Relaxed surfaces of Rh11Gd5 (P3m1)

Miller indices refer to the conventional cell with roughly a = 10.6 Å, c = 8.7 Å. A slab's termination, or an adsorbate's site, needn't be the most stable one. Unless it was free, the lattice is the bulk crystal's, which may come from another functional.

A (10-10) slab (30 Gd and 66 Rh atoms, net moment 210.8 μB), relaxed in r2SCAN with the first 48 atoms held:
96
Lattice="8.6871 0 0 0 10.6083 0 0 0 32.2677" pbc="T T F"
Gd 8.208 2.423 12.174
Gd 8.208 8.185 12.174
Rh 6.511 0 12.289
Gd 4.965 2.612 12.283
Rh 6.552 5.304 12.293
Gd 4.965 7.997 12.283
Rh 2.159 1.341 13.079
Rh 2.199 3.968 13.066
Rh 2.199 6.64 13.066
Rh 2.159 9.267 13.079
Rh 4.343 0 13.843
Rh 0.004 5.304 13.837
Rh 4.38 5.304 13.837
Rh 0.01 0 13.859
Rh 6.507 1.345 14.616
Rh 6.552 3.967 14.61
Rh 6.552 6.642 14.61
Rh 6.507 9.264 14.616
Gd 0.577 2.692 15.346
Gd 0.577 7.917 15.346
Rh 2.17 0 15.391
Gd 3.766 2.67 15.358
Rh 2.199 5.304 15.38
Gd 3.766 7.939 15.358
Gd 4.939 0 16.9
Gd 8.114 0 16.9
Rh 6.507 2.65 16.877
Gd 4.965 5.304 16.946
Rh 6.507 7.958 16.877
Gd 8.208 5.304 17.164
Rh 2.159 3.98 17.649
Rh 2.159 6.628 17.649
Rh 2.17 1.307 17.654
Rh 2.17 9.301 17.654
Rh 0.01 2.633 18.42
Rh 4.343 2.648 18.428
Rh 0.01 7.975 18.42
Rh 4.343 7.961 18.428
Rh 6.507 1.305 19.206
Rh 6.511 3.993 19.205
Rh 6.511 6.615 19.205
Rh 6.507 9.303 19.206
Gd 0.577 0 20.008
Gd 3.766 0 19.983
Rh 2.159 2.639 19.972
Rh 0.366 5.304 19.962
Gd 3.409 5.304 19.962
Rh 2.159 7.97 19.972
Rh 6.477 2.798 7.735
Gd 4.766 5.304 7.67
Gd 8.234 5.304 7.686
Rh 6.477 7.811 7.735
Gd 4.739 0 7.814
Gd 8.314 0 7.974
Rh 2.173 1.308 8.622
Rh 2.135 4.029 8.577
Rh 2.135 6.579 8.577
Rh 2.173 9.3 8.622
Rh 4.316 2.7 9.23
Rh 4.316 7.908 9.23
Rh 8.667 2.711 9.255
Rh 8.667 7.897 9.255
Rh 6.454 1.314 9.964
Rh 6.485 4.004 10.016
Rh 6.485 6.604 10.016
Rh 6.454 9.294 9.964
Rh 0.304 0 10.513
Gd 3.423 0 10.832
Rh 2.136 2.672 10.819
Gd 0.543 5.304 10.842
Gd 3.753 5.304 10.8
Rh 2.136 7.936 10.819
Gd 8.215 2.881 21.347
Gd 8.215 7.727 21.347
Rh 6.556 0 21.442
Gd 4.957 2.69 21.442
Gd 4.957 7.918 21.442
Rh 6.497 5.304 21.45
Rh 2.213 1.34 22.288
Rh 2.161 3.956 22.308
Rh 2.161 6.652 22.308
Rh 2.213 9.269 22.288
Rh 0.02 0 22.998
Rh 4.382 0 23.034
Rh 4.322 5.304 23.032
Rh 0.005 5.304 23.06
Rh 6.563 1.371 23.639
Rh 6.563 9.237 23.639
Rh 6.487 3.941 23.666
Rh 6.487 6.668 23.666
Rh 2.189 0 24.536
Gd 0.444 2.626 24.516
Gd 3.916 2.643 24.546
Gd 0.444 7.983 24.516
Gd 3.916 7.966 24.546
Rh 2.158 5.304 24.567

A (10-10) slab (30 Gd and 66 Rh atoms, net moment 211 μB), relaxed in r2SCAN with the first 48 atoms held:
96
Lattice="8.6871 0 0 0 10.6083 0 0 0 32.4009" pbc="T T F"
Gd 4.939 0 12.416
Gd 8.114 0 12.416
Rh 6.507 2.65 12.393
Rh 6.507 7.958 12.393
Gd 4.965 5.304 12.462
Gd 8.208 5.304 12.68
Rh 2.17 1.307 13.17
Rh 2.159 3.98 13.165
Rh 2.159 6.628 13.165
Rh 2.17 9.301 13.17
Rh 0.01 2.633 13.936
Rh 4.343 2.648 13.944
Rh 0.01 7.975 13.936
Rh 4.343 7.961 13.944
Rh 6.507 1.305 14.722
Rh 6.511 3.993 14.721
Rh 6.511 6.615 14.721
Rh 6.507 9.303 14.722
Gd 0.577 0 15.524
Gd 3.766 0 15.498
Rh 2.159 2.639 15.488
Rh 0.366 5.304 15.478
Gd 3.409 5.304 15.478
Rh 2.159 7.97 15.488
Gd 8.208 2.881 16.877
Gd 8.208 7.728 16.877
Rh 6.552 0 16.996
Gd 4.965 2.692 16.986
Rh 6.511 5.304 16.992
Gd 4.965 7.916 16.986
Rh 2.199 1.336 17.769
Rh 2.159 3.963 17.781
Rh 2.159 6.646 17.781
Rh 2.199 9.272 17.769
Rh 0.004 0 18.54
Rh 4.38 0 18.54
Rh 4.343 5.304 18.545
Rh 0.01 5.304 18.562
Rh 6.552 1.337 19.312
Rh 6.507 3.959 19.319
Rh 6.507 6.649 19.319
Rh 6.552 9.271 19.312
Gd 0.577 2.612 20.049
Gd 0.577 7.996 20.049
Rh 2.199 0 20.083
Gd 3.766 2.634 20.061
Rh 2.17 5.304 20.093
Gd 3.766 7.974 20.061
Rh 6.529 0 7.836
Gd 4.807 2.663 7.827
Gd 8.27 2.659 7.823
Gd 4.807 7.945 7.827
Gd 8.27 7.95 7.823
Rh 6.54 5.304 7.85
Rh 2.179 1.355 8.697
Rh 2.192 3.948 8.695
Rh 2.192 6.661 8.695
Rh 2.179 9.254 8.697
Rh 0.009 0 9.331
Rh 4.355 0 9.327
Rh 0.013 5.304 9.361
Rh 4.367 5.304 9.351
Rh 6.529 1.344 10.088
Rh 6.541 3.968 10.11
Rh 6.541 6.64 10.11
Rh 6.529 9.264 10.088
Rh 2.181 0 10.921
Gd 0.58 2.68 10.915
Gd 3.771 2.658 10.902
Rh 2.196 5.304 10.916
Gd 0.58 7.929 10.915
Gd 3.771 7.95 10.902
Rh 6.5 2.643 21.571
Gd 4.923 5.304 21.582
Gd 8.113 5.304 21.553
Rh 6.5 7.965 21.571
Gd 4.933 0 21.661
Gd 8.129 0 21.71
Rh 2.199 1.333 22.374
Rh 2.184 3.996 22.39
Rh 2.184 6.612 22.39
Rh 2.199 9.275 22.374
Rh 8.673 2.647 23.144
Rh 8.673 7.961 23.144
Rh 4.345 2.647 23.173
Rh 4.345 7.961 23.173
Rh 6.517 1.286 23.808
Rh 6.512 4.026 23.782
Rh 6.512 6.582 23.782
Rh 6.517 9.322 23.808
Rh 0.656 0 24.101
Rh 2.11 2.653 24.624
Gd 0.483 5.304 24.628
Rh 2.11 7.955 24.624
Gd 3.518 0 24.684
Gd 3.91 5.304 24.672

A (0001) slab (30 Gd and 66 Rh atoms, net moment 204.4 μB), relaxed in r2SCAN with the first 48 atoms held:
96
Lattice="10.6083 0 0 -5.3042 9.1871 0 0 0 32.5437" pbc="T T F"
Gd 2.692 1.554 12.078
Gd 7.916 1.554 12.078
Gd 0 6.125 12.052
Gd 5.304 6.078 12.078
Rh 5.304 1.548 13.624
Rh -1.305 3.818 13.62
Rh 1.305 3.818 13.62
Rh 3.993 3.819 13.624
Rh 6.615 3.819 13.624
Rh -2.65 6.147 13.62
Rh 2.65 6.147 13.62
Rh -1.345 8.408 13.62
Rh 1.345 8.408 13.62
Rh 0 1.544 13.665
Rh -3.967 8.415 13.665
Rh 3.967 8.415 13.665
Gd 0 6.125 15.227
Gd 2.881 1.663 15.321
Gd 7.728 1.663 15.321
Gd 5.304 5.861 15.321
Rh 0 0 15.804
Rh -2.633 4.604 15.81
Rh 2.633 4.604 15.81
Rh 0 9.165 15.81
Rh 5.304 3.062 16.167
Gd 0 3.017 16.377
Gd -2.692 7.679 16.377
Gd 2.692 7.679 16.377
Rh 1.336 0.771 17.999
Rh 3.963 0.759 17.96
Rh 6.646 0.759 17.96
Rh 9.272 0.771 17.999
Rh 2.639 3.052 17.96
Rh 7.97 3.052 17.96
Rh -1.307 5.37 17.97
Rh 1.307 5.37 17.97
Rh 3.98 5.376 17.96
Rh 6.628 5.376 17.96
Rh 0 7.634 17.97
Rh 5.304 7.644 17.999
Gd 5.304 3.062 19.209
Gd 0 3.042 19.567
Gd -2.67 7.666 19.567
Gd 2.67 7.666 19.567
Rh -2.648 4.596 20.144
Rh 2.648 4.596 20.144
Rh 0 9.182 20.144
Rh 0 0 20.18
Gd 0 3.019 7.895
Gd -2.69 7.678 7.895
Gd 2.69 7.678 7.895
Rh -1.301 5.374 9.319
Rh 1.301 5.374 9.319
Rh 0 7.627 9.319
Rh 3.911 0.699 9.368
Rh 6.697 0.699 9.368
Rh 1.324 0.764 9.352
Rh 9.285 0.764 9.352
Rh 2.561 3.038 9.368
Rh 8.048 3.038 9.368
Rh 3.954 5.45 9.368
Rh 6.655 5.45 9.368
Rh 5.304 7.659 9.352
Gd 5.304 3.062 10.399
Gd 0 3.044 10.978
Gd -2.668 7.665 10.978
Gd 2.668 7.665 10.978
Rh 0 0 11.481
Rh -2.639 4.601 11.454
Rh 2.639 4.601 11.454
Rh 0 9.172 11.454
Gd 2.679 1.547 20.767
Gd 7.929 1.547 20.767
Gd 0 6.125 20.772
Gd 5.304 6.093 20.767
Rh 5.304 1.574 22.161
Rh 4.015 3.807 22.161
Rh 6.594 3.807 22.161
Rh 0 1.566 22.334
Rh -3.948 8.404 22.334
Rh 3.948 8.404 22.334
Rh -1.3 3.837 22.378
Rh 1.3 3.837 22.378
Rh -2.631 6.142 22.378
Rh 2.631 6.142 22.378
Rh -1.331 8.395 22.378
Rh 1.331 8.395 22.378
Gd 0 6.125 23.978
Gd 2.545 1.47 24.108
Gd 8.063 1.47 24.108
Gd 5.304 6.248 24.108
Rh 5.304 0.448 24.399
Rh 5.304 3.062 24.422
Rh 3.04 4.37 24.399
Rh 7.568 4.37 24.399
Rh 0 0 24.455
